Relaxed structures: Pca21 Bi2MoO6(110) on F-43m ZnSe(100)

1 cell of Bi2MoO6(110) on 6 of ZnSe(100), with [001] along [001]; the film is strained by +3.1% and −0.9% in the plane and +0.2% along its normal. The learned potential PET-MAD placed the film on the substrate, for up to three pairs of terminations. DFT then relaxed up to 6 Å on each side of the interface, with the rest of the substrate held and the rest of the film rigid, and the same atoms of each slab alone.

The interface (Bi32Mo16O96Se42Zn42), relaxed in r2SCAN+rVV10:
228
Lattice="3.9914 3.9914 0 -11.9743 11.9743 0 0 0 56" pbc="T T F"
Se -0.01 1.993 6.822
Se -4.001 5.985 6.822
Se -7.993 9.976 6.822
Zn -0.003 0.492 8.548
Zn 0 3.499 8.545
Zn -3.995 4.484 8.548
Zn -3.992 7.491 8.545
Zn -7.986 8.475 8.548
Zn -7.983 11.482 8.545
Se -1.997 3.993 9.866
Se 1.991 3.994 9.868
Se -5.989 7.984 9.866
Se -2.001 7.985 9.868
Se -9.98 11.976 9.866
Se -5.992 11.976 9.868
Zn -1.974 5.989 11.295
Zn 1.976 5.99 11.297
Zn -5.965 9.981 11.295
Zn -2.016 9.982 11.297
Zn -9.957 13.972 11.295
Zn -6.007 13.973 11.297
Se 0 1.996 12.702
Se -3.991 5.987 12.702
Se 0 5.987 12.702
Se -7.983 9.979 12.702
Se -3.991 9.979 12.702
Se -7.983 13.97 12.702
Zn 0 0 14.113
Zn -3.991 3.991 14.113
Zn 0 3.991 14.113
Zn -7.983 7.983 14.113
Zn -3.991 7.983 14.113
Zn -7.983 11.974 14.113
Se -1.996 3.991 15.524
Se 1.996 3.991 15.524
Se -5.987 7.983 15.524
Se -1.996 7.983 15.524
Se -9.979 11.974 15.524
Se -5.987 11.974 15.524
Zn -1.996 1.996 16.935
Zn 1.996 1.996 16.935
Zn -5.987 5.987 16.935
Zn -1.996 5.987 16.935
Zn -9.979 9.979 16.935
Zn -5.987 9.979 16.935
Se 0 1.996 18.347
Se -3.991 5.987 18.347
Se 0 5.987 18.347
Se -7.983 9.979 18.347
Se -3.991 9.979 18.347
Se -7.983 13.97 18.347
Zn 0 0 19.758
Zn -3.991 3.991 19.758
Zn 0 3.991 19.758
Zn -7.983 7.983 19.758
Zn -3.991 7.983 19.758
Zn -7.983 11.974 19.758
Se -1.989 7.947 21.148
Se -5.977 8.005 21.148
Se -5.991 11.981 21.13
Se -1.976 3.947 21.216
Se 1.994 4.031 21.192
Se -9.996 12.036 21.168
Zn -9.911 9.996 22.51
Zn -2.033 9.964 22.478
Zn 1.883 2.059 22.618
Zn -1.875 5.979 22.572
Zn -6.095 10.031 22.566
Zn -1.855 1.955 22.709
Se -3.985 5.92 23.823
Se -8.007 9.779 23.949
Se -3.992 10 23.944
Se -7.987 13.997 23.909
Se 0.062 5.946 24.129
Se 0.033 2.177 24.231
Zn -4.626 7.898 24.91
Zn -8.333 11.877 24.949
Zn -11.442 12.035 25.139
Zn -3.471 4.028 25.218
Zn -3.791 10.977 26.147
Zn -0.276 4.765 26.268
Se -6.036 8.425 26.63
Se -9.814 11.44 26.736
Se -2.388 4.493 27.183
O 1.073 4.818 27.627
O -4.519 10.639 27.912
O -0.339 1.635 28.431
Bi -9.903 13.591 28.577
Bi -3.965 7.391 28.896
Mo 2.044 5.27 29.07
O -8.142 9.091 29.17
Mo -3.899 11.388 29.424
O -6.209 6.694 29.497
O -7.886 13.55 29.529
O -1.855 7.355 29.568
O -3.809 5.497 29.752
O -9.95 11.882 29.776
O 2.069 3.759 30.035
O 1.249 6.508 30.034
Bi -7.832 11.455 30.338
Bi -1.711 5.257 30.46
O -4.988 10.813 30.717
O -4.005 8.328 30.877
O -0.211 1.833 31.107
Bi -1.412 8.819 31.084
Bi -7.45 14.884 31.215
O -6.761 8.463 31.342
O -9.065 10.82 32.049
O -7.059 12.788 32.045
O -9.57 13.854 31.955
O 0.071 4.403 32.087
O -1.147 6.771 32.051
Mo -5.275 8.866 32.145
Mo 0.814 2.723 32.184
O -3.09 4.748 32.153
Bi 0.845 6.487 32.893
O -3.29 9.666 33.14
O -5.878 10.273 33.124
Bi -5.068 12.543 33.09
O 2.321 4.135 33.308
O -5.172 7.588 33.364
Bi -8.792 12.216 33.715
O 0.313 2.11 33.769
O -11.014 11.464 33.842
Bi -2.789 6.113 33.925
O -4.964 5.219 34.543
O -0.501 6.192 34.646
Mo 3.446 4.155 34.664
Mo -2.554 10.144 34.678
O -8.46 10.255 34.66
O -2.465 4.159 34.767
O -6.429 12.223 34.771
O -7.389 7.78 34.943
Bi -6.462 9.964 35.497
O -9.052 14.741 35.611
O -1.286 1.537 35.653
Bi -0.459 3.868 35.726
O -3.477 9.186 35.833
O -10.894 12.588 36.22
Bi -0.203 7.591 36.298
O -2.531 6.793 36.365
O -5.32 7.03 36.413
Bi -6.087 13.564 36.516
O -8.271 12.651 37.053
O -7.813 9.622 37.246
O 0.084 5.593 37.259
Mo -9.89 13.494 37.349
O -1.881 3.57 37.372
Mo -3.91 7.51 37.359
O -5.788 11.579 37.359
O 1.138 3.096 37.487
Bi 2.09 5.324 38.088
O -4.63 8.992 38.205
O -2.051 8.449 38.325
Bi -3.799 11.284 38.311
O -8.429 14.862 38.495
O -3.951 6.372 38.712
Bi -7.527 11.008 38.905
O -10.333 12.779 38.91
O -9.8 10.195 39.032
Bi -1.515 4.919 39.128
O -3.734 3.99 39.739
O 0.729 4.963 39.842
Mo -1.324 8.915 39.873
O -7.231 9.025 39.855
Mo -7.299 14.9 39.86
O -1.236 2.93 39.962
O -5.199 10.994 39.967
O -6.16 6.55 40.139
Bi -5.232 8.735 40.693
O -0.057 0.308 40.848
O -7.823 13.512 40.806
Bi 0.77 2.639 40.922
O -2.247 7.956 41.028
O -9.664 11.358 41.415
Bi 1.026 6.361 41.494
O -1.302 5.563 41.561
O -4.091 5.801 41.609
Bi -4.857 12.335 41.711
O -7.042 11.421 42.249
O -6.584 8.393 42.441
O 1.314 4.364 42.455
Mo -8.66 12.264 42.545
O -0.651 2.34 42.568
Mo -2.68 6.281 42.555
O -4.559 10.35 42.555
O -9.607 13.841 42.683
Bi 3.319 4.094 43.283
O -0.733 7.179 43.414
O -3.4 7.763 43.401
Bi -2.57 10.054 43.506
O -2.688 5.132 43.891
O -7.22 13.603 43.919
O -8.552 8.925 43.996
Bi -6.311 9.771 44.112
O -9.131 11.53 44.087
Bi -0.279 3.704 44.357
Mo -0.153 7.676 45.011
O 1.96 3.789 45.079
Mo -5.884 13.549 45.084
O -0.012 1.716 45.204
O -2.498 2.909 45.184
O -4.974 5.302 45.188
O -6.064 7.77 45.155
O -3.978 9.742 45.218
Bi -3.934 7.456 45.943
O -1.164 6.68 46.026
O -6.203 12.095 45.967
O -7.952 9.939 46.194
Bi -9.928 13.427 46.223
O -10.466 10.845 46.365
Bi 2.47 5.122 46.781
O -0.251 4.268 46.896
Bi -3.377 10.977 46.912
O -3.289 4.89 47.13
O 2.688 3.07 47.585
O -5.261 6.954 47.648
O -2.925 8.88 47.572
O 0.586 0.959 47.716
Mo -7.564 10.861 47.717
O -8.108 12.626 47.786
Mo -1.556 4.979 47.882
O -5.936 10.527 48.197
Bi -7.306 14.805 48.33
Bi -1.064 8.947 48.522
O -1.224 6.547 48.653
O -8.618 10.104 48.864
O -1.751 3.894 49.177
